Relaxed point defects in CdAl2Te4 (I-4)

Each is one defect in a periodic cell, named by the atoms that it adds and removes. Nearby atoms may have rearranged, and its site needn't be the most stable one. Unless it was free, the lattice is the bulk crystal's, which may come from another functional.

Cd in place of one Te atom (Al16Cd9Te31, charge -4), loosely relaxed in r2SCAN+rVV10:
56
Lattice="-12.3846 0 0 0 -12.3846 0 -6.1923 -6.1923 11.783" pbc="T T T"
Al -3.108 -3.107 0.045
Cd -6.247 -6.211 0.062
Cd -11.948 -11.744 0.3
Al -9.841 -9.731 0.434
Te -1.626 -1.559 1.479
Te -4.515 -10.785 1.562
Te -7.911 -7.85 1.55
Te -1.665 -7.835 1.62
Te -10.726 -4.623 1.568
Te -7.858 -1.58 1.605
Te -4.448 -4.691 1.671
Al -11.868 -9.727 2.243
Cd -9.938 -11.635 2.351
Al -6.186 -9.211 2.869
Al -12.462 -3.113 2.86
Al -6.172 -3.133 2.931
Te -4.692 -13.757 4.248
Te -13.897 -10.952 4.188
Te -10.993 -7.536 4.196
Te -4.675 -7.597 4.317
Te -13.925 -4.771 4.298
Te -7.733 -4.802 4.26
Te -10.963 -13.896 4.359
Te -7.633 -10.888 4.36
Al -12.527 -12.329 5.839
Cd -15.426 -9.379 5.848
Cd -9.402 -9.125 5.771
Cd -3.104 -15.435 5.902
Al -6.146 -12.357 5.949
Al -12.349 -6.188 5.891
Al -6.217 -6.198 5.908
Cd -9.295 -3.165 5.966
Te -10.969 -10.875 7.41
Te -13.819 -13.851 7.548
Te -7.573 -13.915 7.526
Te -13.811 -7.699 7.488
Te -7.658 -7.698 7.523
Te -4.802 -4.674 7.505
Te -4.808 -10.794 7.563
Te -11.056 -4.646 7.602
Al -9.316 -12.379 8.791
Al -15.52 -12.331 8.911
Al -15.468 -6.199 8.87
Al -9.348 -6.176 8.882
Te -14.116 -16.791 10.148
Te -10.841 -14.028 10.134
Te -7.831 -10.686 10.136
Te -7.833 -16.908 10.153
Te -16.901 -14.052 10.223
Te -13.949 -10.624 10.203
Te -10.855 -7.899 10.208
Te -17.074 -7.797 10.193
Cd -12.485 -18.441 11.666
Al -9.271 -15.414 11.749
Cd -6.257 -12.48 11.714
Al -15.561 -9.227 11.748

Cd in place of one Te atom (Al16Cd9Te31, charge -3, atomic moments summing to 0.4 μB), loosely relaxed in r2SCAN+rVV10:
56
Lattice="-12.3846 0 0 0 -12.3846 0 -6.1923 -6.1923 11.783" pbc="T T T"
Cd -6.247 -6.201 0.012
Al -3.121 -3.112 0.023
Cd -12.153 -11.824 0.433
Al -9.769 -9.514 0.563
Te -1.678 -1.592 1.536
Te -4.497 -10.794 1.573
Te -7.878 -7.781 1.634
Te -1.683 -7.809 1.582
Te -4.463 -4.699 1.645
Te -10.72 -4.644 1.578
Te -7.821 -1.625 1.587
Al -11.947 -9.639 2.097
Cd -9.87 -11.677 2.209
Al -6.161 -9.234 2.898
Al -12.445 -3.129 2.867
Al -6.152 -3.143 2.958
Te -13.801 -10.924 4.131
Te -11.011 -7.602 4.168
Te -10.932 -13.869 4.316
Te -4.683 -13.759 4.261
Te -7.641 -10.908 4.348
Te -4.654 -7.606 4.322
Te -13.914 -4.787 4.288
Te -7.72 -4.792 4.287
Al -12.498 -12.334 5.823
Cd -15.351 -9.371 5.823
Cd -9.397 -9.142 5.776
Cd -3.1 -15.463 5.896
Al -12.362 -6.232 5.873
Al -6.201 -6.207 5.915
Al -6.155 -12.367 5.953
Cd -9.299 -3.144 5.967
Te -10.982 -10.871 7.418
Te -13.801 -13.873 7.521
Te -7.575 -13.915 7.544
Te -4.753 -10.806 7.525
Te -13.831 -7.674 7.536
Te -7.651 -7.71 7.514
Te -4.81 -4.663 7.516
Te -11.068 -4.674 7.569
Al -9.326 -12.377 8.788
Al -15.503 -12.366 8.892
Al -15.508 -6.171 8.921
Al -9.342 -6.183 8.86
Te -7.828 -16.907 10.142
Te -10.859 -14.044 10.113
Te -7.835 -10.67 10.113
Te -16.915 -14.061 10.24
Te -13.971 -10.627 10.176
Te -10.857 -7.893 10.191
Te -14.192 -16.776 10.292
Te -17.11 -7.746 10.286
Cd -12.458 -18.452 11.678
Al -9.29 -15.423 11.726
Cd -6.261 -12.436 11.689
Al -15.569 -9.248 11.755

Al in place of one Te atom (Al17Cd8Te31, charge +1), relaxed in r2SCAN+rVV10:
56
Lattice="-12.3846 0 0 0 -12.3846 0 -6.1923 -6.1923 11.783" pbc="T T T"
Cd -12.354 -6.303 0.03
Al -9.143 -9.573 0.079
Al -3.057 -9.287 0.102
Te -4.537 -10.81 1.648
Te -7.923 -7.722 1.558
Te -10.704 -4.599 1.623
Te -4.531 -4.626 1.602
Te -7.883 -1.547 1.555
Te -1.77 -1.542 1.631
Te -1.477 -7.979 1.724
Al -10.072 -10.695 2.278
Al -6.192 -9.165 2.863
Al -6.23 -3.1 2.907
Al -12.383 -3.043 2.897
Al -12.218 -9.519 3.202
Te -4.756 -13.75 4.225
Te -10.898 -13.625 4.164
Te -7.859 -10.778 4.204
Te -7.742 -4.794 4.228
Te -13.917 -4.707 4.23
Te -4.662 -7.561 4.261
Te -10.899 -7.507 4.332
Te -14.005 -11.032 4.373
Al -6.309 -12.421 5.841
Cd -9.316 -3.029 5.758
Cd -3.125 -15.417 5.859
Al -12.435 -12.382 5.945
Cd -3.165 -9.276 5.938
Al -6.192 -6.154 5.87
Al -12.432 -6.098 5.902
Cd -9.387 -9.136 6.025
Te -7.641 -13.93 7.482
Te -4.872 -10.934 7.494
Te -13.774 -7.703 7.484
Te -10.971 -4.569 7.462
Te -4.795 -4.63 7.49
Te -13.779 -13.956 7.552
Te -10.999 -10.874 7.552
Te -7.549 -7.67 7.553
Al -15.436 -6.138 8.766
Al -9.291 -6.116 8.777
Al -15.555 -12.492 8.854
Al -9.282 -12.383 8.859
Te -13.843 -16.881 10.04
Te -7.773 -16.804 10.136
Te -14.041 -10.701 10.089
Te -16.905 -7.877 10.106
Te -10.761 -7.873 10.098
Te -10.751 -14.079 10.229
Te -7.744 -10.736 10.221
Te -16.939 -14.239 10.278
Cd -6.52 -6.531 11.401
Cd -12.412 -12.342 11.704
Cd -12.344 -6.195 11.703
Al -15.48 -9.314 11.781
Al -9.316 -9.312 11.767

Al in place of one Te atom (Al17Cd8Te31, charge +3), relaxed in r2SCAN+rVV10:
56
Lattice="-12.3846 0 0 0 -12.3846 0 -6.1923 -6.1923 11.783" pbc="T T T"
Cd -6.106 -12.342 0.01
Al -3.169 -3.07 0.029
Al -3.038 -9.298 0.101
Cd -12.391 -6.213 0.076
Te -7.985 -7.742 1.585
Te -10.673 -4.589 1.649
Te -8.053 -1.352 1.606
Te -4.478 -10.829 1.7
Te -1.297 -8.127 1.68
Te -4.673 -4.476 1.653
Te -1.764 -1.511 1.657
Al -6.198 -9.233 2.839
Al -9.923 -11.753 2.899
Al -12.432 -3.096 2.865
Al -11.974 -9.704 3.025
Al -6.331 -2.966 3.028
Te -10.805 -7.645 4.237
Te -4.712 -7.543 4.168
Te -13.938 -4.765 4.194
Te -7.779 -4.779 4.24
Te -4.729 -13.716 4.281
Te -13.842 -11.053 4.301
Te -10.922 -13.821 4.408
Te -7.771 -10.822 4.368
Cd -3.093 -9.238 5.755
Al -12.409 -6.212 5.785
Cd -3.09 -15.443 5.857
Al -6.229 -12.407 5.943
Al -6.208 -6.168 5.851
Cd -9.184 -15.532 5.994
Al -12.437 -12.341 6.05
Cd -9.387 -9.15 6.096
Te -4.854 -10.74 7.42
Te -13.785 -7.726 7.432
Te -11.063 -4.643 7.433
Te -4.82 -4.622 7.456
Te -13.832 -13.895 7.595
Te -7.601 -13.877 7.591
Te -10.999 -10.849 7.629
Te -7.565 -7.653 7.568
Al -15.499 -6.176 8.678
Al -15.545 -12.254 8.752
Al -9.356 -6.131 8.777
Al -9.299 -12.368 8.939
Te -13.894 -16.978 10.067
Te -7.822 -16.813 10.099
Te -17.041 -14.017 10.059
Te -16.962 -7.871 10.074
Te -10.829 -7.858 10.138
Te -14.016 -10.603 10.153
Te -10.776 -14.075 10.289
Te -7.781 -10.685 10.269
Al -15.079 -15.106 11.288
Cd -6.571 -6.524 11.371
Cd -12.413 -12.293 11.745
Al -15.559 -9.243 11.78

Al in place of one Te atom (Al17Cd8Te31, charge +5), relaxed in r2SCAN+rVV10:
56
Lattice="-12.3846 0 0 0 -12.3846 0 -6.1923 -6.1923 11.783" pbc="T T T"
Al -3.16 -3.114 0
Te -7.693 -1.66 1.412
Te -1.798 -7.596 1.518
Te -7.998 -7.752 1.609
Te -10.653 -4.652 1.626
Te -4.495 -4.668 1.637
Te -4.448 -10.83 1.658
Te -1.783 -1.553 1.651
Al -6.168 -9.233 2.769
Al -12.459 -3.179 2.767
Al -6.095 -3.188 3.051
Al -8.913 -12.811 3.302
Al -12.92 -8.827 3.362
Te -4.699 -13.725 4.248
Te -13.959 -11.001 4.198
Te -4.752 -7.591 4.214
Te -10.906 -7.499 4.22
Te -7.76 -4.817 4.214
Te -13.927 -4.723 4.262
Te -10.984 -13.867 4.386
Te -7.71 -10.821 4.433
Cd -3.125 -15.431 5.88
Cd -3.171 -9.246 5.857
Al -6.232 -6.187 5.868
Al -12.412 -6.088 5.908
Al -6.142 -12.456 6.001
Al -12.454 -12.183 5.991
Cd -9.171 -3.219 5.995
Cd -9.525 -9.088 6.056
Te -13.786 -13.859 7.476
Te -4.86 -10.768 7.508
Te -13.788 -7.711 7.453
Te -7.601 -7.696 7.519
Te -11.024 -4.593 7.539
Te -4.853 -4.622 7.453
Te -7.625 -13.896 7.562
Te -11.032 -10.79 7.617
Al -15.5 -12.302 8.742
Al -15.53 -6.172 8.674
Al -9.303 -6.135 8.802
Al -9.321 -12.362 8.889
Te -13.926 -16.932 10.009
Te -17.038 -14.056 10.03
Te -7.788 -16.781 10.126
Te -13.986 -10.633 10.123
Te -7.79 -10.634 10.145
Te -16.982 -7.86 10.082
Te -10.81 -7.882 10.106
Te -10.876 -14.066 10.153
Al -15.084 -15.097 11.301
Cd -6.614 -6.542 11.377
Cd -12.184 -18.393 11.608
Cd -12.413 -12.317 11.749
Cd -6.159 -12.325 11.696
Al -15.613 -9.35 11.689
Al -9.345 -15.445 11.776

Al in place of one Te atom (Al17Cd8Te31, charge -3), loosely relaxed in r2SCAN+rVV10:
56
Lattice="-12.3846 0 0 0 -12.3846 0 -6.1923 -6.1923 11.783" pbc="T T T"
Cd -6.229 -6.195 0.016
Al -3.104 -3.088 0.039
Cd -11.971 -11.866 0.324
Al -9.648 -9.633 0.366
Te -1.65 -1.541 1.512
Te -4.532 -10.784 1.572
Te -1.606 -7.877 1.637
Te -7.911 -7.789 1.558
Te -4.478 -4.657 1.645
Te -10.721 -4.595 1.573
Te -7.905 -1.533 1.597
Al -10.138 -11.359 2.147
Al -11.953 -9.642 2.499
Al -6.226 -9.234 2.877
Al -12.44 -3.076 2.875
Al -6.204 -3.093 2.9
Te -4.71 -13.751 4.236
Te -13.88 -10.934 4.2
Te -10.947 -7.538 4.2
Te -10.916 -13.823 4.304
Te -7.71 -10.941 4.286
Te -4.697 -7.606 4.29
Te -13.909 -4.765 4.277
Te -7.735 -4.767 4.254
Al -12.476 -12.335 5.842
Cd -15.445 -9.344 5.849
Cd -9.375 -9.173 5.785
Cd -3.109 -15.432 5.865
Al -6.184 -12.348 5.913
Al -12.364 -6.193 5.879
Al -6.22 -6.183 5.883
Cd -9.32 -3.119 5.933
Te -10.976 -10.86 7.444
Te -13.797 -13.873 7.521
Te -7.579 -13.911 7.517
Te -4.783 -10.849 7.541
Te -13.807 -7.699 7.49
Te -7.631 -7.71 7.499
Te -4.799 -4.662 7.477
Te -11.018 -4.675 7.572
Al -9.301 -12.374 8.796
Al -15.501 -12.385 8.907
Al -15.483 -6.185 8.85
Al -9.305 -6.192 8.876
Te -14.093 -16.788 10.141
Te -10.805 -14.045 10.15
Te -7.784 -16.933 10.196
Te -16.933 -14.089 10.242
Te -7.817 -10.685 10.153
Te -13.969 -10.636 10.178
Te -10.84 -7.891 10.192
Te -17.074 -7.802 10.159
Cd -12.477 -18.465 11.673
Cd -6.239 -12.447 11.743
Al -15.557 -9.215 11.736
Al -9.255 -15.449 11.766

Al in place of one Te atom (Al17Cd8Te31, charge +2, atomic moments summing to 0.4 μB), loosely relaxed in r2SCAN+rVV10:
56
Lattice="-12.3846 0 0 0 -12.3846 0 -6.1923 -6.1923 11.783" pbc="T T T"
Cd -12.347 -6.235 0.021
Al -9.154 -9.438 0.055
Al -3.072 -9.303 0.077
Te -7.927 -7.724 1.612
Te -10.689 -4.588 1.635
Te -4.555 -4.63 1.606
Te -7.898 -1.526 1.564
Te -1.784 -1.544 1.622
Te -4.514 -10.819 1.661
Te -1.489 -7.947 1.676
Al -9.959 -10.818 2.401
Al -6.157 -9.175 2.877
Al -6.236 -3.087 2.917
Al -12.379 -3.024 2.879
Al -12.27 -9.432 3.157
Te -4.736 -13.754 4.223
Te -10.882 -13.595 4.158
Te -7.743 -4.778 4.244
Te -13.908 -4.706 4.199
Te -13.956 -11.029 4.338
Te -7.811 -10.779 4.252
Te -10.856 -7.532 4.3
Te -4.648 -7.545 4.257
Cd -9.326 -15.411 5.778
Cd -3.118 -15.439 5.851
Al -6.28 -12.467 5.868
Cd -3.157 -9.282 5.913
Al -6.194 -6.152 5.874
Al -12.451 -6.127 5.864
Al -12.422 -12.382 5.957
Cd -9.39 -9.155 6.059
Te -11.022 -4.592 7.446
Te -13.782 -13.967 7.547
Te -7.647 -13.944 7.505
Te -4.867 -10.927 7.482
Te -13.778 -7.71 7.472
Te -4.795 -4.628 7.49
Te -11.005 -10.877 7.571
Te -7.556 -7.666 7.553
Al -15.543 -12.474 8.836
Al -15.452 -6.15 8.756
Al -9.317 -6.123 8.77
Al -9.285 -12.391 8.874
Te -13.88 -16.909 10.114
Te -7.788 -16.813 10.115
Te -14.04 -10.7 10.096
Te -16.913 -7.893 10.092
Te -10.777 -7.885 10.094
Te -10.773 -14.096 10.22
Te -7.75 -10.716 10.205
Te -16.97 -14.211 10.266
Cd -6.554 -6.561 11.362
Cd -12.415 -12.346 11.694
Cd -12.312 -6.217 11.734
Al -15.483 -9.302 11.779
Al -9.332 -9.321 11.768

Al in place of one Te atom (Al17Cd8Te31, charge +4, atomic moments summing to 0.4 μB), loosely relaxed in r2SCAN+rVV10:
56
Lattice="-12.3846 0 0 0 -12.3846 0 -6.1923 -6.1923 11.783" pbc="T T T"
Te -7.728 -1.641 1.384
Te -1.78 -7.615 1.51
Te -7.982 -7.719 1.599
Te -4.48 -4.671 1.628
Te -10.681 -4.628 1.632
Te -1.808 -1.554 1.646
Te -4.454 -10.807 1.652
Al -6.166 -9.211 2.795
Al -12.474 -3.15 2.816
Al -6.143 -3.158 2.953
Al -12.893 -8.853 3.349
Al -8.424 -13.307 3.85
Te -4.733 -13.717 4.221
Te -13.971 -10.992 4.217
Te -10.911 -7.496 4.231
Te -4.727 -7.548 4.208
Te -7.761 -4.8 4.209
Te -11.024 -13.823 4.32
Te -13.955 -4.746 4.259
Te -7.722 -10.766 4.372
Cd -3.154 -15.42 5.848
Al -6.208 -12.377 5.928
Cd -3.187 -9.232 5.866
Al -6.233 -6.168 5.861
Al -12.427 -6.086 5.915
Cd -9.253 -3.164 5.932
Al -12.439 -12.239 5.963
Cd -9.486 -9.133 6.017
Te -13.816 -13.865 7.464
Te -7.642 -13.869 7.529
Te -4.866 -10.779 7.493
Te -13.798 -7.705 7.467
Te -7.604 -7.689 7.503
Te -11.025 -4.593 7.534
Te -4.858 -4.609 7.457
Te -11.047 -10.797 7.59
Al -15.515 -12.304 8.731
Al -15.536 -6.158 8.687
Al -9.302 -6.135 8.788
Al -9.327 -12.348 8.871
Te -13.922 -16.927 10.021
Te -17.046 -14.052 10.041
Te -7.79 -16.782 10.12
Te -10.874 -14.06 10.135
Te -14.01 -10.645 10.122
Te -7.789 -10.626 10.127
Te -16.989 -7.857 10.08
Te -10.806 -7.865 10.105
Al -15.084 -15.093 11.314
Cd -6.604 -6.536 11.397
Cd -12.215 -18.422 11.652
Cd -12.4 -12.303 11.736
Cd -6.162 -12.304 11.699
Al -15.603 -9.331 11.707
Al -9.349 -15.442 11.764
Al -9.356 -9.304 11.768

Al in place of one Te atom (Al17Cd8Te31, charge -2, atomic moments summing to 0.3 μB), relaxed in r2SCAN+rVV10:
56
Lattice="-12.3846 0 0 0 -12.3846 0 -6.1923 -6.1923 11.783" pbc="T T T"
Al -3.028 -9.299 0.013
Cd -0.006 -6.283 0.001
Al -3.105 -3.116 0.014
Al -9.287 -9.484 0.2
Cd -12.065 -12.291 0.262
Te -4.525 -10.793 1.6
Te -7.838 -7.702 1.577
Te -10.712 -4.594 1.594
Te -4.499 -4.636 1.639
Te -7.916 -1.553 1.559
Te -1.724 -1.572 1.566
Te -1.647 -7.839 1.677
Al -10.507 -10.962 1.803
Al -12.206 -9.47 2.9
Al -6.215 -9.24 2.903
Al -12.425 -3.061 2.891
Al -6.224 -3.082 2.894
Te -10.918 -13.73 4.236
Te -4.726 -13.747 4.222
Te -7.79 -10.947 4.192
Te -13.971 -10.952 4.313
Te -4.697 -7.596 4.304
Te -10.926 -7.513 4.277
Te -7.738 -4.757 4.26
Te -13.897 -4.744 4.291
Cd -9.34 -9.213 5.822
Cd -9.342 -15.435 5.861
Cd -3.138 -15.428 5.861
Al -12.455 -12.357 5.884
Al -6.247 -12.341 5.85
Cd -3.124 -9.289 5.944
Al -6.22 -6.166 5.892
Al -12.38 -6.146 5.925
Te -13.799 -13.909 7.524
Te -7.581 -13.918 7.49
Te -10.965 -10.873 7.478
Te -4.825 -10.896 7.53
Te -13.785 -7.691 7.517
Te -7.613 -7.708 7.501
Te -4.796 -4.657 7.501
Te -10.965 -4.642 7.549
Al -9.274 -12.395 8.809
Al -15.517 -12.419 8.879
Al -15.487 -6.191 8.854
Al -9.269 -6.171 8.872
Te -13.958 -16.841 10.088
Te -13.969 -10.679 10.136
Te -17.041 -7.912 10.075
Te -7.724 -16.97 10.244
Te -16.922 -14.138 10.246
Te -10.758 -14.086 10.162
Te -7.779 -10.72 10.179
Te -10.804 -7.901 10.155
Cd -12.351 -12.369 11.734
Al -15.527 -9.269 11.718
Cd -12.412 -6.15 11.702

Al in place of one Cd atom (Al33Cd15Te64, charge +1), relaxed in r2SCAN+rVV10:
112
Lattice="0 -12.3846 -11.783 -12.3846 0 -11.783 12.3846 0 -11.783" pbc="T T T"
Te -1.537 -11.011 -31.06
Al -6.202 -12.383 -29.441
Cd 3.102 -9.294 -29.447
Te -4.804 -10.864 -27.82
Te 1.393 -10.852 -27.815
Te -1.393 -7.724 -27.836
Al 3.092 -6.193 -26.51
Te -7.762 -10.69 -25.204
Te -1.581 -10.687 -25.19
Te 4.615 -10.681 -25.195
Te -4.612 -7.889 -25.187
Te 1.584 -7.892 -25.187
Te -1.564 -4.501 -25.208
Cd 6.18 -12.379 -23.579
Al -3.093 -9.287 -23.563
Al 3.099 -9.292 -23.558
Cd -0.006 -6.208 -23.574
Al 9.298 -9.297 -23.508
Al 3.089 -3.089 -23.509
Te -10.806 -10.873 -22.042
Te -4.461 -4.584 -21.951
Te -1.583 -1.51 -22.04
Te -4.499 -10.81 -21.949
Te 1.696 -10.81 -21.942
Te 7.882 -10.824 -21.926
Te -7.93 -7.8 -21.948
Te -1.705 -7.762 -21.935
Te 4.498 -7.764 -21.944
Te 1.697 -4.633 -21.93
Al -6.197 -9.294 -20.631
Al -0.003 -9.288 -20.628
Al 6.183 -9.289 -20.61
Al 12.328 -9.303 -20.596
Al 0.054 -3.083 -20.596
Al 6.199 -3.095 -20.611
Te -7.702 -10.985 -19.29
Te -1.524 -10.994 -19.316
Te 4.668 -10.998 -19.296
Te -10.872 -7.628 -19.312
Te -4.687 -7.583 -19.317
Te 1.512 -7.582 -19.311
Te 7.706 -7.591 -19.297
Te -7.699 -4.807 -19.317
Te -1.512 -4.759 -19.312
Te 4.679 -4.797 -19.299
Te -4.682 -1.406 -19.287
Te 1.538 -1.377 -19.276
Cd -3.095 -9.281 -17.713
Cd 3.101 -9.272 -17.7
Cd 9.272 -9.285 -17.671
Al -6.192 -6.193 -17.671
Al 0.004 -6.185 -17.678
Al 6.193 -6.192 -17.668
Al 12.381 -6.201 -17.678
Cd -3.103 -3.095 -17.662
Cd 3.113 -3.102 -17.671
Al 6.203 -0.003 -17.659
Al 0.001 0 -17.641
Te 1.375 -10.838 -16.071
Te -1.409 -7.711 -16.063
Te 4.79 -7.714 -16.05
Te -10.979 -4.673 -16.061
Te 1.388 -4.658 -16.05
Te -4.756 -10.86 -16.035
Te -7.586 -7.71 -16.042
Te -4.803 -4.676 -16.037
Te 7.59 -4.668 -16.048
Te -7.632 -1.524 -16.038
Te -1.398 -1.531 -16.035
Te 4.8 -1.518 -16.04
Al 3.077 -12.334 -14.759
Al 9.305 -0.052 -14.758
Al -3.093 -6.193 -14.727
Al 3.094 -6.184 -14.742
Al 9.288 -6.2 -14.742
Al -3.098 -0.001 -14.726
Al 3.095 0.001 -14.726
Te -4.575 -7.929 -13.401
Te 1.564 -7.887 -13.426
Te -7.807 -4.46 -13.4
Te -1.582 -4.497 -13.403
Te 4.612 -4.499 -13.403
Te -4.612 -1.708 -13.412
Te 1.582 -1.701 -13.408
Te 7.762 -1.699 -13.422
Te -1.512 -10.803 -13.305
Te -10.872 -1.586 -13.306
Al 3.086 -9.297 -11.834
Cd -6.192 -6.194 -11.801
Cd 0.007 -6.18 -11.791
Cd 6.191 -6.194 -11.785
Al -3.096 -3.094 -11.775
Al 3.094 -3.097 -11.78
Al 9.298 -3.089 -11.833
Cd -6.179 -0.008 -11.798
Cd 0 -0.002 -11.793
Te -4.502 -4.619 -10.164
Te 1.702 -4.621 -10.154
Te -1.699 -1.572 -10.156
Te 4.496 -1.573 -10.162
Te -1.7 -7.75 -10.144
Te -7.885 -1.558 -10.143
Al 0 -3.096 -8.845
Al 6.193 -3.093 -8.847
Te -1.511 -4.805 -7.528
Te -4.667 -1.39 -7.513
Te 1.524 -1.394 -7.532
Cd -3.101 -3.115 -5.917
Cd 3.094 -3.107 -5.93
Al 0 0 -5.914
Te -1.379 -1.545 -4.291
Al 0 -0.002 -0.002

One Cd vacancy (Al32Cd15Te64, charge -2), relaxed in r2SCAN+rVV10:
111
Lattice="0 -12.3846 -11.783 -12.3846 0 -11.783 12.3846 0 -11.783" pbc="T T T"
Te -1.487 -10.972 -31.114
Cd -3.066 -9.305 -29.494
Te 1.399 -10.863 -27.85
Te -4.787 -10.857 -27.847
Te -1.408 -7.706 -27.837
Al 3.097 -12.381 -26.529
Al -3.1 -6.189 -26.502
Te -7.785 -10.672 -25.19
Te -1.588 -10.689 -25.19
Te 4.608 -10.696 -25.184
Te -4.619 -7.894 -25.186
Te 1.578 -7.889 -25.194
Te -1.617 -4.493 -25.172
Cd -6.232 -12.374 -23.581
Al -3.103 -9.289 -23.556
Al 3.097 -9.281 -23.567
Cd 0.01 -6.155 -23.582
Al -9.324 -9.356 -23.492
Cd -6.192 -6.194 -23.548
Al -3.059 -3.029 -23.494
Te -10.841 -10.884 -22.115
Te -1.546 -1.5 -22.113
Te 7.897 -10.786 -21.969
Te -1.691 -7.764 -21.951
Te 4.497 -7.757 -21.951
Te 1.705 -4.606 -21.952
Te -4.5 -10.817 -21.942
Te 1.695 -10.806 -21.944
Te -7.892 -7.77 -21.934
Te -4.494 -4.611 -21.936
Al -0.067 -3.066 -20.718
Al -6.203 -9.292 -20.622
Al -0.004 -9.286 -20.617
Al 6.202 -9.292 -20.649
Al -6.181 -3.092 -20.622
Te -7.723 -11.001 -19.318
Te -1.508 -10.986 -19.288
Te 4.691 -10.982 -19.302
Te -10.882 -7.582 -19.302
Te -4.682 -7.607 -19.285
Te 1.514 -7.596 -19.289
Te 7.705 -7.594 -19.301
Te -7.701 -4.779 -19.285
Te -1.503 -4.802 -19.304
Te 4.681 -4.789 -19.301
Te -4.66 -1.385 -19.318
Te 1.488 -1.411 -19.331
Al -6.192 -12.37 -17.672
Cd -9.295 -9.284 -17.716
Cd -3.096 -9.3 -17.654
Cd 3.085 -9.318 -17.672
Al -12.37 -6.183 -17.66
Al -6.191 -6.193 -17.666
Al -0.013 -6.198 -17.662
Al 6.193 -6.192 -17.676
Cd -9.286 -3.089 -17.654
Cd -3.088 -3.102 -17.715
Cd 3.067 -3.08 -17.712
Al -6.191 -0.014 -17.672
Al 0 0.001 -17.703
Te -7.608 -7.71 -16.059
Te 4.79 -7.711 -16.06
Te -4.778 -4.673 -16.057
Te 1.406 -4.674 -16.053
Te 7.593 -4.67 -16.059
Te -1.401 -1.518 -16.066
Te 4.785 -1.524 -16.066
Te -4.789 -10.875 -16.038
Te 1.411 -10.877 -16.029
Te -1.382 -7.739 -16.026
Te -11.004 -4.642 -16.022
Te -7.597 -1.507 -16.039
Al -9.295 -6.178 -14.733
Al -3.091 -6.206 -14.734
Al 3.098 -6.194 -14.72
Al -3.098 -0.002 -14.745
Al -3.052 -12.326 -14.637
Al -9.333 -0.057 -14.636
Te -4.592 -7.9 -13.41
Te 1.62 -7.893 -13.389
Te -7.792 -4.486 -13.409
Te -1.576 -4.497 -13.411
Te 4.619 -4.492 -13.403
Te -4.606 -1.69 -13.402
Te 1.591 -1.696 -13.408
Te 7.788 -1.714 -13.409
Te -1.479 -10.864 -13.23
Te -10.905 -1.521 -13.23
Al -3.011 -9.341 -11.853
Al -9.372 -3.043 -11.852
Cd -6.191 -6.193 -11.832
Cd -0.008 -6.232 -11.799
Al -3.095 -3.103 -11.784
Al 3.105 -3.096 -11.773
Cd 0.002 -0.001 -11.795
Cd 6.234 -0.014 -11.8
Te -1.706 -7.776 -10.169
Te -4.497 -4.626 -10.169
Te 1.689 -4.618 -10.169
Te -7.901 -1.594 -10.182
Te -1.695 -1.577 -10.16
Te 4.5 -1.566 -10.159
Al 0.067 -9.317 -8.935
Al -6.202 -3.091 -8.867
Al 0.004 -3.097 -8.834
Te -1.513 -4.789 -7.508
Te -4.69 -1.403 -7.519
Te 1.512 -1.4 -7.505
Cd -3.083 -3.068 -5.89
Al 0.003 0 -5.857
Te -1.412 -1.504 -4.249
